Relaxed point defects in TaNbO5 (Pnma)

Each is one defect in a periodic cell, named by the atoms that it adds and removes. Nearby atoms may have rearranged, and its site needn't be the most stable one. Unless it was free, the lattice is the bulk crystal's, which may come from another functional.

One interstitial Cl atom (ClNb16O80Ta16, charge -1), loosely relaxed in r2SCAN:
113
Lattice="0 11.4139 7.1371 0 11.4139 -7.1371 -12.2862 0 7.1371" pbc="T T T"
O -1.047 9.894 -5.017
O -3.705 9.885 -3.652
O -6.045 11.409 -3.623
Ta -1.879 10.024 -3.371
O -1.531 5.952 -2.562
O -1.539 11.654 -2.598
O -1.289 8.672 -2.282
O -1.363 14.409 -2.272
O -5.225 7.146 -1.29
O -7.612 11.392 -1.343
O -5.241 12.821 -1.308
Nb -0.633 12.849 -1.194
Nb -0.633 7.122 -1.095
Nb -0.616 18.573 -1.095
O -0.14 5.512 -0.18
O -2.391 7.18 -0.177
Ta -8.061 9.998 -0.229
O -0.078 11.23 -0.235
O -2.412 12.803 -0.212
O -0.061 16.927 -0.203
O -2.379 18.53 -0.188
Ta -4.198 7.131 0.248
O -9.879 9.981 0.161
Ta -4.206 12.797 0.238
Ta -4.182 18.489 0.256
O -4.663 2.916 1.111
Nb -11.614 9.999 1.102
Cl -8.698 12.989 1.149
O -4.569 5.613 1.201
O -4.602 11.312 1.24
O -4.601 14.289 1.237
O -4.619 20.01 1.169
O -4.597 8.584 1.283
O -7.031 9.895 1.313
O -6.979 15.768 1.283
O -4.493 17.03 1.321
O -7.117 4.395 1.433
O -1.07 4.291 2.12
O -1.009 9.976 2.151
O -1.005 15.653 2.168
O -11.055 11.455 2.364
Nb -5.418 4.25 2.481
O -10.752 8.752 2.507
Nb -5.46 9.952 2.547
Nb -5.433 15.639 2.525
Nb -5.425 21.366 2.484
O -10.872 14.596 2.624
Ta -10.312 12.933 3.205
Ta -10.365 7.15 3.306
O -6.054 2.764 3.469
O -3.715 4.267 3.509
O -3.725 9.984 3.544
O -6.095 5.662 3.616
O -8.537 7.05 3.634
O -6.148 8.535 3.647
O -6.229 11.39 3.556
O -6.256 14.242 3.554
O -3.723 15.559 3.563
O -6.108 17.082 3.621
O -8.534 18.501 3.6
O -6.103 19.943 3.605
Ta -1.885 4.381 3.775
Ta -1.882 10.077 3.789
Ta -1.886 15.742 3.801
O -8.671 12.791 4.126
Nb -6.827 1.399 4.605
O -1.465 5.985 4.553
O -1.471 11.674 4.592
Nb -6.838 18.525 4.647
Nb -6.844 7.053 4.685
Nb -6.82 12.81 4.719
O -11.351 12.857 4.786
O -11.263 7.065 4.922
O -1.315 8.702 4.869
O -1.285 14.402 4.905
O -11.238 18.583 4.931
O -7.653 2.845 5.716
O -5.043 12.815 5.681
O -5.217 7.013 5.858
O -7.663 17.166 5.946
O -7.711 19.899 5.941
O -7.699 5.684 5.963
O -7.671 8.416 5.982
O -7.382 11.404 6.111
Nb -0.605 12.852 6.066
O -7.42 14.18 6.129
Ta -8.083 4.175 6.93
Ta -8.024 9.925 6.969
O -0.069 11.23 6.975
O -2.36 12.83 7.015
Ta -8.028 15.688 6.966
O -12.181 14.062 7.247
O -12.139 2.662 7.321
O -9.899 4.361 7.302
O -12.134 8.375 7.264
O -9.854 10.062 7.258
Ta -4.192 12.815 7.321
O -9.861 15.602 7.263
O -12.166 19.777 7.292
Nb -11.63 4.3 8.236
Nb -11.63 10.018 8.164
Nb -11.633 15.661 8.172
O -4.657 11.308 8.273
O -7.133 9.837 8.587
O -10.909 17.194 9.349
O -10.986 5.878 9.369
O -10.974 11.536 9.374
O -10.73 8.839 9.629
O -10.771 14.491 9.648
Ta -10.367 7.239 10.438
Ta -10.366 12.896 10.447
O -8.526 12.763 10.678
O -11.229 12.831 12.091

One interstitial Cl atom (ClNb16O80Ta16, charge +1), relaxed in r2SCAN:
113
Lattice="0 11.4139 7.1371 0 11.4139 -7.1371 -12.2862 0 7.1371" pbc="T T T"
O -1.045 9.923 -4.943
O -3.767 10.023 -3.596
Ta -1.937 9.873 -3.31
O -6.321 11.223 -3.279
Ta -1.895 15.547 -3.319
O -1.55 8.29 -2.465
O -1.772 14.004 -2.354
O -1.379 11.271 -2.271
O -1.413 16.966 -2.256
O -1.438 5.56 -2.215
O -5.131 7.199 -1.417
O -5.218 12.832 -1.343
Nb -0.678 7.061 -1.057
Nb -0.701 12.779 -1.064
Nb -0.705 18.461 -1.073
O -7.927 11.871 -0.829
O -0.043 2.93 -0.136
O -2.416 7.14 -0.071
O -0.057 8.643 -0.132
Ta -8.098 10.005 -0.15
O -2.426 12.699 -0.051
O -0.106 14.35 -0.099
O -2.43 18.504 -0.082
O -0.113 20.05 -0.121
O -12.141 11.478 0.135
Ta -4.236 7.319 0.193
O -9.868 9.7 0.17
Ta -4.25 12.919 0.241
Cl -8.91 12.757 0.275
Ta -4.245 18.677 0.283
O -4.572 3.189 0.961
O -4.593 8.916 1
O -4.57 14.536 1.048
Nb -11.673 9.877 1.12
O -4.577 20.282 1.117
O -4.833 5.945 1.284
O -4.868 11.587 1.341
O -7.118 15.679 1.329
O -4.798 17.28 1.35
O -7.166 9.912 1.416
O -10.585 14.028 2.007
O -0.925 9.98 2.214
O -0.773 4.027 2.341
O -10.97 8.387 2.335
O -0.932 15.642 2.271
Nb -5.426 4.445 2.404
Nb -5.453 10.043 2.533
O -10.763 11.097 2.531
Nb -5.472 15.718 2.477
O -10.659 16.808 2.487
Nb -5.497 21.479 2.556
O -5.928 2.666 3.258
O -3.675 4.348 3.306
Ta -10.366 12.72 3.292
Ta -10.383 18.42 3.331
Ta -10.366 7 3.371
O -5.991 8.378 3.385
O -3.71 10.015 3.434
O -6.071 14.11 3.406
O -3.742 15.693 3.445
O -6.072 19.827 3.407
O -6.2 5.538 3.742
O -8.537 7.157 3.712
O -6.266 16.965 3.72
O -8.576 18.595 3.732
Ta -1.884 9.882 3.8
O -6.236 11.253 3.753
O -8.582 12.761 3.812
Ta -1.922 15.573 3.837
Nb -6.727 1.611 4.502
O -1.556 8.289 4.637
Nb -6.808 18.568 4.621
Nb -6.783 7.199 4.65
Nb -6.806 12.892 4.681
O -1.587 13.992 4.703
O -11.466 12.991 4.767
O -1.396 11.257 4.908
O -11.35 18.481 4.909
O -11.313 7.005 4.969
O -7.408 3.111 5.652
O -5.145 7.196 5.8
O -7.458 8.738 5.785
O -5.142 12.819 5.794
O -7.481 14.45 5.804
O -7.454 20.211 5.802
O -7.628 6.014 6.12
Nb -0.679 12.758 6.095
O -7.672 17.443 6.128
O -7.651 11.71 6.159
Ta -8.018 4.391 6.851
Ta -8.017 10.086 6.913
Ta -8.05 15.815 6.899
O -9.862 4.356 7.109
O -2.4 12.75 7.096
O -9.842 9.924 7.223
O -12.149 11.503 7.21
O -9.872 15.66 7.218
O -12.273 5.775 7.338
O -12.22 17.202 7.275
Ta -4.231 12.943 7.406
Nb -11.536 4.212 8.183
Nb -11.573 9.92 8.199
Nb -11.602 15.627 8.221
O -7.12 10.007 8.532
O -7.13 15.716 8.508
O -4.819 11.637 8.575
O -10.893 8.392 9.376
O -10.859 14.117 9.38
O -10.679 11.143 9.604
O -10.691 16.845 9.622
Ta -10.359 12.729 10.468
O -8.541 12.876 10.868
O -11.346 12.778 12.032

One interstitial Cl atom (ClNb16O80Ta16, atomic moments summing to 0.8 μB), loosely relaxed in r2SCAN:
113
Lattice="0 11.4139 7.1371 0 11.4139 -7.1371 -12.2862 0 7.1371" pbc="T T T"
O -1.026 9.949 -4.95
O -3.748 9.99 -3.645
O -6.252 11.258 -3.398
Ta -1.921 9.872 -3.328
Ta -1.913 15.601 -3.333
O -1.537 8.28 -2.512
O -1.602 13.998 -2.503
O -1.353 5.548 -2.25
O -1.4 11.264 -2.244
O -1.384 16.975 -2.236
O -5.206 12.896 -1.36
O -5.201 7.251 -1.328
O -7.723 11.629 -1.177
Nb -0.645 7.065 -1.081
Nb -0.712 12.786 -1.077
Nb -0.681 18.501 -1.072
O -0.093 2.991 -0.153
O -0.097 8.694 -0.162
Ta -8.071 10.066 -0.174
O -0.128 14.405 -0.162
O -0.129 20.118 -0.156
O -2.403 7.066 -0.14
O -2.454 12.782 -0.108
O -2.421 18.504 -0.107
Ta -4.205 7.265 0.235
O -9.878 9.851 0.161
O -12.146 11.553 0.163
Ta -4.274 12.929 0.244
Ta -4.234 18.632 0.27
Cl -8.265 12.626 0.948
O -4.573 3.145 1.005
O -4.442 8.835 1.137
Nb -11.637 9.922 1.095
O -4.582 14.517 1.102
O -4.59 20.247 1.068
O -4.765 5.872 1.308
O -7.041 9.757 1.339
O -4.818 11.526 1.306
O -7.068 15.761 1.324
O -4.712 17.265 1.399
O -0.975 4.272 2.21
O -0.984 9.967 2.206
O -0.981 15.664 2.205
O -10.958 8.379 2.25
O -10.949 14.122 2.262
Nb -5.447 4.38 2.449
Nb -5.451 10.019 2.519
Nb -5.471 15.745 2.523
O -10.715 16.852 2.502
Nb -5.472 21.45 2.503
O -10.79 11.092 2.566
O -5.982 2.68 3.303
Ta -10.365 7.012 3.32
Ta -10.402 12.722 3.324
Ta -10.386 18.456 3.321
O -3.732 4.335 3.441
O -6.082 14.127 3.424
O -6.063 19.834 3.42
O -5.976 8.392 3.476
O -3.732 10.086 3.515
O -3.737 15.7 3.505
O -8.535 7.179 3.638
O -6.241 5.538 3.724
O -6.299 11.268 3.679
O -8.565 18.593 3.672
Ta -1.905 9.896 3.814
O -8.613 12.885 3.824
Ta -1.905 15.579 3.811
O -6.243 16.988 3.752
Nb -6.783 1.543 4.537
Nb -6.823 7.166 4.649
O -1.577 8.288 4.625
O -1.543 13.984 4.638
Nb -6.838 18.61 4.648
Nb -6.812 12.879 4.661
O -11.28 7.085 4.93
O -1.332 11.256 4.908
O -11.369 12.823 4.895
O -11.327 18.534 4.915
O -7.505 3.028 5.688
O -5.206 7.081 5.837
O -7.531 8.668 5.822
O -5.144 12.814 5.764
O -7.468 14.407 5.849
O -7.593 20.154 5.796
O -7.753 5.931 6.052
O -7.657 11.655 6.104
Nb -0.649 12.783 6.074
O -7.712 17.401 6.082
Ta -8.05 4.332 6.882
Ta -8.052 10.061 6.91
Ta -8.056 15.794 6.901
O -2.399 12.778 7.039
O -9.87 4.228 7.245
O -9.879 9.966 7.237
O -9.88 15.635 7.223
O -12.177 5.843 7.295
O -12.205 11.556 7.281
O -12.184 17.261 7.286
Ta -4.222 12.932 7.372
Nb -11.601 4.219 8.217
Nb -11.624 9.941 8.198
Nb -11.625 15.635 8.194
O -7.126 9.988 8.511
O -4.771 11.577 8.496
O -7.129 15.745 8.504
O -10.917 8.418 9.362
O -10.93 14.109 9.359
O -10.733 11.143 9.637
O -10.713 16.829 9.631
Ta -10.373 12.743 10.452
O -8.54 12.897 10.742
O -11.29 12.826 12.063

One interstitial Co atom (CoNb16O80Ta16, charge +3, atomic moments summing to 2 μB), loosely relaxed in r2SCAN:
113
Lattice="0 11.4139 7.1371 0 11.4139 -7.1371 -12.2862 0 7.1371" pbc="T T T"
O -0.897 9.836 -4.935
O -3.675 9.9 -3.702
O -5.858 11.552 -3.49
Ta -1.863 9.938 -3.349
O -1.494 11.518 -2.513
O -1.425 14.288 -2.453
O -1.521 17.244 -2.467
O -1.459 5.782 -2.371
O -1.446 8.518 -2.256
O -5.087 7.121 -1.345
O -7.459 11.433 -1.235
Nb -0.635 7.101 -1.078
Nb -0.878 12.858 -1.097
Nb -0.69 18.573 -1.113
O -6.064 13.749 -0.847
O -2.803 12.918 -0.501
Ta -8.015 9.984 -0.208
O -2.366 18.527 -0.059
O -2.312 7.035 -0.017
O -9.844 10.108 0.049
O -12.28 11.417 0.028
O -0.254 11.353 -0.021
O -0.177 14.197 0.086
Ta -4.548 13.001 0.195
Ta -4.163 7.1 0.266
Ta -4.188 18.447 0.299
O -4.924 11.369 0.941
O -4.668 5.574 1.137
Nb -11.526 9.935 1.114
O -4.567 16.893 1.188
O -4.811 2.811 1.268
O -4.655 8.582 1.251
O -6.904 15.397 1.286
O -4.712 19.902 1.315
O -7.193 9.948 1.444
O -4.454 14.155 1.56
O -0.869 4.326 2.098
O -0.965 9.796 2.203
O -0.967 15.737 2.218
O -10.615 8.606 2.303
O -10.844 11.358 2.42
Nb -5.512 4.308 2.516
Nb -5.474 10.028 2.451
O -10.795 14.335 2.46
Nb -5.423 21.316 2.515
Nb -5.424 15.681 2.632
Ta -10.303 7.082 3.306
O -3.697 10.157 3.346
O -3.71 4.231 3.381
O -6.024 5.825 3.534
O -6.096 11.515 3.488
Ta -10.424 12.821 3.454
O -6.149 17.224 3.482
O -3.727 15.694 3.639
O -6.268 2.977 3.723
Ta -1.894 4.33 3.703
O -6.147 8.661 3.685
O -6.168 20.094 3.738
O -8.512 7.009 3.812
Ta -1.897 10.01 3.763
O -6.227 14.363 3.753
Ta -1.875 15.689 3.828
O -8.529 18.675 3.8
O -8.607 12.792 3.856
Nb -6.977 1.352 4.454
Nb -6.754 7.178 4.7
O -1.281 11.541 4.676
Nb -6.82 12.802 4.717
O -11.325 7.144 4.838
O -1.606 8.554 4.82
O -1.278 14.253 4.821
Nb -6.783 18.532 4.754
O -11.389 18.589 4.786
O -11.427 12.835 5.007
O -8.542 2.537 5.48
O -5.124 7.112 5.845
O -5.117 12.792 5.802
O -7.294 5.386 5.874
O -7.462 11.274 5.926
O -7.549 17.056 5.905
O -7.664 8.302 6.15
Nb -0.74 12.76 6.091
O -7.6 19.817 6.109
Co -10.203 2.65 6.18
O -7.593 14.046 6.154
Ta -7.583 3.839 6.713
Ta -8.068 15.622 6.95
O -11.805 2.785 6.998
O -12.067 5.591 7.024
Ta -8.042 9.912 6.986
O -12.275 17.083 7.033
O -2.346 12.95 7.094
O -12.202 19.968 7.083
O -12.151 8.46 7.168
O -9.916 15.609 7.188
O -9.524 3.939 7.25
O -9.88 10.163 7.251
Ta -4.232 12.811 7.414
Nb -11.64 10.016 8.136
Nb -11.644 15.685 8.158
Nb -11.463 4.367 8.329
O -4.612 11.264 8.302
O -7.115 10.017 8.597
O -7.192 15.736 8.58
O -10.557 5.704 9.374
O -10.669 8.743 9.49
O -11.069 11.426 9.541
O -10.756 14.326 9.503
O -10.786 17.03 9.457
Ta -10.297 7.241 10.437
O -8.442 12.518 10.35
Ta -10.303 12.816 10.385
O -11.016 12.896 12.174

One interstitial Co atom (CoNb16O80Ta16, charge +1, atomic moments summing to 2 μB), loosely relaxed in r2SCAN:
113
Lattice="0 11.4139 7.1371 0 11.4139 -7.1371 -12.2862 0 7.1371" pbc="T T T"
O -0.994 9.971 -4.967
O -3.721 9.96 -3.639
Ta -1.888 10.046 -3.347
O -1.497 5.923 -2.488
O -1.472 11.631 -2.545
O -1.529 17.36 -2.516
O -1.365 8.647 -2.267
O -1.371 14.382 -2.282
O -7.592 11.288 -1.353
O -5.167 7.07 -1.342
O -5.42 13.043 -1.18
Nb -0.657 7.173 -1.08
Nb -0.673 12.874 -1.093
Nb -0.682 18.576 -1.079
O -2.475 12.829 -0.263
O -0.048 5.547 -0.153
Ta -8.048 9.887 -0.247
O -2.385 7.122 -0.102
O -0.096 11.29 -0.113
O -0.082 16.984 -0.145
O -2.406 18.556 -0.093
O -9.864 9.991 0.121
Ta -4.213 7.021 0.253
Ta -4.259 12.784 0.25
Ta -4.221 18.452 0.271
O -4.591 11.156 1.027
O -4.567 5.439 1.099
Nb -11.603 9.985 1.084
O -4.562 16.856 1.101
O -6.942 15.443 1.232
O -4.72 8.422 1.339
O -7.092 9.977 1.341
O -4.77 2.711 1.375
O -4.729 19.844 1.372
O -4.533 14.103 1.491
O -1.022 4.25 2.174
O -1.007 9.863 2.169
O -0.989 15.706 2.2
O -10.91 11.505 2.261
O -10.693 14.47 2.44
Nb -5.494 4.25 2.539
O -10.747 8.768 2.494
Nb -5.44 9.963 2.47
Nb -5.409 15.62 2.538
Nb -5.457 21.32 2.535
Ta -10.356 7.183 3.337
Ta -10.367 12.899 3.327
O -6.017 5.887 3.419
O -6.024 11.561 3.414
O -6.08 17.238 3.387
O -5.976 0.157 3.493
O -3.755 4.224 3.514
O -3.707 10.025 3.462
O -3.724 15.689 3.572
O -8.531 7.106 3.688
O -6.209 8.729 3.724
O -8.547 12.765 3.68
O -6.247 14.407 3.742
O -8.55 18.493 3.68
O -6.235 20.103 3.749
O -6.306 3.036 3.766
Ta -1.926 4.355 3.8
Ta -1.88 10.055 3.779
Ta -1.879 15.755 3.821
Nb -6.878 1.366 4.599
Nb -6.788 7.14 4.643
O -1.375 11.663 4.556
Nb -6.815 12.781 4.646
Nb -6.816 18.459 4.66
O -11.279 7.12 4.936
O -1.422 8.674 4.893
O -11.297 12.877 4.929
O -1.316 14.355 4.879
O -11.302 18.622 4.952
O -7.432 5.543 5.781
O -5.16 7.142 5.814
O -7.487 11.253 5.826
O -5.176 12.825 5.815
O -7.533 16.962 5.813
O -8.136 2.567 5.908
O -7.709 8.287 6.103
Nb -0.738 12.818 6.082
O -7.706 13.982 6.082
O -7.691 19.705 6.065
Co -10.281 2.713 6.448
Ta -7.981 4.172 6.849
Ta -8.036 9.895 6.93
Ta -8.058 15.577 6.909
O -0.065 11.257 6.977
O -2.412 12.84 7.035
O -9.883 15.692 7.238
O -12.158 2.671 7.277
O -9.774 4.434 7.344
O -12.15 8.418 7.253
O -9.854 10.089 7.286
O -12.241 14.132 7.272
O -12.202 19.829 7.273
Ta -4.258 12.751 7.415
Nb -11.609 10.019 8.21
O -4.602 11.162 8.238
Nb -11.619 15.723 8.205
Nb -11.642 4.349 8.261
O -7.097 9.979 8.53
O -7.116 15.675 8.503
O -10.875 17.189 9.411
O -10.974 5.795 9.482
O -11.049 11.479 9.52
O -10.707 8.781 9.607
O -10.76 14.455 9.605
Ta -10.374 7.218 10.491
Ta -10.372 12.896 10.47
O -8.527 12.717 10.618
O -11.112 12.95 12.195

One interstitial Co atom (CoNb16O80Ta16, charge +2, atomic moments summing to 2.9 μB), loosely relaxed in r2SCAN:
113
Lattice="0 11.4139 7.1371 0 11.4139 -7.1371 -12.2862 0 7.1371" pbc="T T T"
O -0.993 9.982 -4.968
O -3.712 9.94 -3.643
Ta -1.885 10.051 -3.345
O -1.498 11.645 -2.552
O -1.515 5.93 -2.5
O -1.531 17.336 -2.521
O -1.342 8.658 -2.256
O -1.384 14.375 -2.276
O -5.178 7.067 -1.312
O -7.615 11.32 -1.337
O -5.439 13.054 -1.185
Nb -0.677 7.164 -1.094
Nb -0.682 12.859 -1.083
Nb -0.674 18.576 -1.089
O -2.482 12.837 -0.25
Ta -8.048 9.9 -0.242
O -0.094 5.518 -0.131
O -2.392 7.121 -0.102
O -0.128 11.253 -0.133
O -0.069 17.001 -0.141
O -2.397 18.543 -0.11
O -9.863 9.997 0.134
Ta -4.272 12.795 0.247
Ta -4.215 7.022 0.281
Ta -4.213 18.439 0.254
O -4.603 11.168 1.027
O -4.562 5.447 1.15
Nb -11.593 9.982 1.107
O -4.557 16.858 1.107
O -7.088 9.982 1.344
O -6.972 15.493 1.269
O -4.724 19.852 1.336
O -4.789 2.718 1.397
O -4.711 8.435 1.352
O -4.571 14.117 1.475
O -1.096 4.201 2.15
O -1 9.864 2.171
O -0.965 15.697 2.207
O -10.884 11.504 2.274
O -10.779 8.752 2.499
Nb -5.438 9.985 2.47
O -10.768 14.473 2.484
Nb -5.436 21.298 2.51
Nb -5.529 4.259 2.56
Nb -5.4 15.633 2.558
Ta -10.362 7.168 3.345
O -6.054 5.882 3.443
O -6.026 11.567 3.429
Ta -10.372 12.905 3.352
O -6.063 17.25 3.404
O -5.948 0.151 3.496
O -3.695 10.047 3.458
O -3.8 4.211 3.579
O -3.71 15.667 3.57
O -8.542 7.13 3.705
O -6.202 8.738 3.728
O -8.545 12.81 3.691
O -8.543 18.513 3.676
O -6.217 20.101 3.737
O -6.359 3.043 3.782
Ta -1.972 4.335 3.822
Ta -1.873 10.055 3.775
O -6.234 14.414 3.753
Ta -1.867 15.752 3.819
Nb -6.859 1.336 4.574
Nb -6.793 7.173 4.649
O -1.357 11.664 4.589
Nb -6.812 12.794 4.661
Nb -6.804 18.471 4.673
O -11.287 7.071 4.942
O -1.433 8.654 4.863
O -1.289 14.373 4.898
O -11.306 18.594 4.912
O -11.3 12.847 4.952
O -7.468 5.575 5.814
O -5.155 7.117 5.803
O -7.499 11.268 5.826
O -5.166 12.831 5.835
O -7.544 16.977 5.81
O -8.201 2.579 5.936
O -7.685 8.305 6.121
Nb -0.754 12.811 6.085
O -7.688 13.994 6.096
O -7.688 19.73 6.053
Co -10.166 2.574 6.325
Ta -7.991 4.209 6.882
Ta -8.034 9.913 6.938
Ta -8.06 15.59 6.907
O -0.051 11.308 7.013
O -2.379 12.928 7.079
O -11.937 2.682 7.178
O -9.889 15.688 7.21
O -12.204 19.867 7.229
O -9.821 4.317 7.287
O -12.141 8.372 7.26
O -9.861 10.076 7.268
O -12.246 14.124 7.273
Ta -4.246 12.778 7.435
Nb -11.617 9.989 8.177
Nb -11.609 15.718 8.191
Nb -11.728 4.363 8.322
O -4.567 11.182 8.251
O -7.089 10.013 8.535
O -7.13 15.699 8.508
O -10.927 5.783 9.411
O -10.85 17.17 9.412
O -11.045 11.464 9.46
O -10.699 8.778 9.602
O -10.72 14.446 9.573
Ta -10.35 12.865 10.4
Ta -10.355 7.214 10.469
O -8.517 12.686 10.596
O -11.097 12.92 12.132

One interstitial Co atom (CoNb16O80Ta16, charge +4, atomic moments summing to 2.9 μB), loosely relaxed in r2SCAN:
113
Lattice="0 11.4139 7.1371 0 11.4139 -7.1371 -12.2862 0 7.1371" pbc="T T T"
O -0.891 9.859 -4.94
O -3.667 9.889 -3.722
O -5.817 11.55 -3.492
Ta -1.859 9.939 -3.353
O -1.504 11.514 -2.505
O -1.453 5.773 -2.377
O -1.442 14.282 -2.448
O -1.547 17.237 -2.431
O -1.437 8.51 -2.265
O -5.087 7.12 -1.334
O -7.472 11.468 -1.229
Nb -0.64 7.101 -1.09
Nb -0.875 12.852 -1.093
Nb -0.7 18.583 -1.109
O -6.082 13.76 -0.855
O -2.803 12.914 -0.494
Ta -8.014 9.999 -0.211
O -2.308 7.029 -0.022
O -9.841 10.108 0.045
O -0.248 11.349 -0.021
O -12.246 11.452 0.038
O -2.365 18.528 -0.041
O -0.178 14.202 0.08
Ta -4.546 13.004 0.188
Ta -4.158 7.1 0.275
Ta -4.187 18.432 0.287
O -4.929 11.379 0.941
Nb -11.515 9.925 1.123
O -4.663 5.576 1.156
O -4.649 8.588 1.249
O -4.573 16.884 1.189
O -4.818 2.812 1.276
O -6.918 15.421 1.292
O -4.724 19.896 1.287
O -7.195 9.953 1.44
O -4.457 14.166 1.543
O -0.91 4.355 2.116
O -0.966 9.784 2.196
O -0.954 15.726 2.223
O -10.62 8.59 2.292
Nb -5.476 10.036 2.441
O -10.827 11.348 2.426
O -10.815 14.321 2.419
Nb -5.531 4.318 2.516
Nb -5.41 21.293 2.489
Nb -5.397 15.689 2.654
Ta -10.299 7.069 3.306
O -3.698 10.159 3.337
O -3.746 4.221 3.421
Ta -10.427 12.821 3.447
O -6.048 5.822 3.536
O -6.099 11.507 3.493
O -6.136 17.218 3.499
O -6.303 2.978 3.726
Ta -1.933 4.331 3.736
O -6.145 8.662 3.68
O -6.225 14.349 3.725
O -3.712 15.67 3.652
O -6.157 20.088 3.726
O -8.515 7.009 3.831
Ta -1.904 9.995 3.751
Ta -1.853 15.676 3.832
O -8.526 18.682 3.808
O -8.612 12.803 3.852
Nb -6.947 1.324 4.426
Nb -6.75 7.198 4.699
O -1.285 11.526 4.684
Nb -6.826 12.803 4.715
O -11.324 7.126 4.835
O -1.626 8.54 4.809
O -1.214 14.258 4.836
Nb -6.778 18.542 4.764
O -11.398 18.596 4.79
O -11.436 12.839 4.994
O -8.602 2.54 5.474
O -5.109 7.091 5.828
O -5.125 12.804 5.8
O -7.274 5.372 5.89
O -7.469 11.285 5.928
O -7.554 17.076 5.913
Nb -0.768 12.729 6.087
O -7.586 14.065 6.136
O -7.586 19.844 6.095
Co -10.195 2.662 6.183
O -7.643 8.307 6.161
Ta -7.53 3.826 6.722
Ta -8.071 15.631 6.943
O -11.754 2.796 6.986
O -12.071 5.568 7.018
Ta -8.037 9.919 6.991
O -12.271 17.101 7.041
O -2.353 12.945 7.092
O -12.218 19.997 7.069
O -9.523 3.914 7.238
O -12.14 8.444 7.166
O -9.92 15.607 7.17
O -9.877 10.161 7.258
Ta -4.246 12.816 7.415
Nb -11.639 10.002 8.127
Nb -11.639 15.692 8.141
O -4.623 11.265 8.293
Nb -11.513 4.404 8.383
O -7.118 10.033 8.604
O -7.204 15.736 8.578
O -10.563 5.707 9.389
O -10.668 8.748 9.496
O -11.081 11.418 9.549
O -10.739 14.311 9.482
O -10.77 17.009 9.462
O -8.443 12.5 10.362
Ta -10.3 12.808 10.365
Ta -10.293 7.254 10.452
O -10.985 12.92 12.189

One interstitial Ni atom (Nb16NiO80Ta16, charge +2, atomic moments summing to 1.9 μB), loosely relaxed in r2SCAN:
113
Lattice="0 11.4139 7.1371 0 11.4139 -7.1371 -12.2862 0 7.1371" pbc="T T T"
O -1.049 9.945 -5.024
O -3.714 9.976 -3.593
O -5.936 11.57 -3.567
Ta -1.874 9.98 -3.372
O -1.357 11.509 -2.526
O -1.408 17.209 -2.496
O -1.443 5.78 -2.416
O -1.366 8.503 -2.391
O -1.409 14.243 -2.411
O -5.184 7.059 -1.328
O -7.702 11.43 -1.303
Nb -0.675 7.123 -1.106
Nb -0.689 12.83 -1.105
O -5.534 13.156 -1.125
Nb -0.665 18.536 -1.1
O -2.534 12.8 -0.375
Ta -8.065 9.959 -0.248
O -2.393 7.134 -0.123
O -2.388 18.496 -0.123
O -0.038 5.62 -0.001
O -12.279 11.424 0.024
O -0.106 11.351 -0.02
O -0.072 14.213 0.06
O -9.874 9.964 0.158
Ta -4.285 12.864 0.231
Ta -4.215 7.064 0.262
Ta -4.202 18.5 0.251
Nb -11.605 9.934 1.124
O -4.637 11.264 1.057
O -4.606 16.956 1.142
O -4.567 5.522 1.183
O -6.91 15.403 1.222
O -4.7 8.51 1.289
O -7.097 10.027 1.331
O -4.647 19.959 1.302
O -4.758 2.802 1.358
O -4.419 14.213 1.456
O -1.129 4.147 2.086
O -1.028 9.838 2.148
O -1.017 15.741 2.164
O -10.88 8.597 2.444
O -10.856 11.325 2.434
O -10.856 14.3 2.407
Nb -5.443 10.026 2.454
Nb -5.384 15.656 2.543
Nb -5.409 21.345 2.516
Nb -5.521 4.309 2.563
Ta -10.359 7.088 3.365
O -3.708 10.052 3.45
Ta -10.374 12.821 3.385
O -6.129 17.203 3.433
Ta -10.36 18.571 3.358
O -6.061 5.885 3.493
O -6.046 11.543 3.474
O -3.797 4.235 3.591
O -3.732 15.712 3.609
O -8.536 18.542 3.649
O -6.345 3.048 3.749
O -8.537 7.151 3.718
O -6.202 8.732 3.682
O -8.54 12.827 3.697
O -6.189 14.371 3.695
O -6.176 20.074 3.682
Ta -1.96 4.276 3.779
Ta -1.889 9.983 3.764
Ta -1.88 15.685 3.796
Nb -6.882 1.379 4.568
Nb -6.794 7.221 4.668
O -1.31 11.513 4.683
Nb -6.808 12.827 4.671
Nb -6.813 18.501 4.666
O -1.502 8.507 4.762
O -1.301 14.226 4.756
O -11.258 7.011 4.973
O -11.262 12.855 5.008
O -11.263 18.628 4.958
O -8.283 2.698 5.817
O -5.139 7.179 5.8
O -5.154 12.841 5.839
O -7.47 5.659 5.892
O -7.529 11.351 5.885
O -7.626 17.083 5.861
O -7.65 19.836 5.99
O -7.657 8.386 6.118
Nb -0.724 12.772 6.075
O -7.633 14.09 6.061
Ni -10.196 2.722 6.207
Ta -7.989 4.239 6.89
Ta -8.066 15.643 6.922
O -11.929 2.809 7.017
Ta -8.032 9.969 6.972
O -12.185 8.473 7.132
O -2.355 12.969 7.056
O -12.263 17.09 7.082
O -12.279 19.968 7.121
O -9.893 15.625 7.247
O -9.858 10.1 7.305
O -9.787 4.37 7.377
Ta -4.219 12.834 7.431
Nb -11.629 9.967 8.185
Nb -11.623 15.675 8.211
O -4.55 11.27 8.307
Nb -11.712 4.333 8.352
O -7.127 15.747 8.517
O -7.072 10.066 8.563
O -10.776 8.631 9.515
O -10.858 14.31 9.55
O -10.787 17.017 9.516
O -10.922 5.621 9.592
O -11.013 11.315 9.578
Ta -10.356 12.785 10.425
O -8.505 12.689 10.552
O -11.066 12.834 12.161
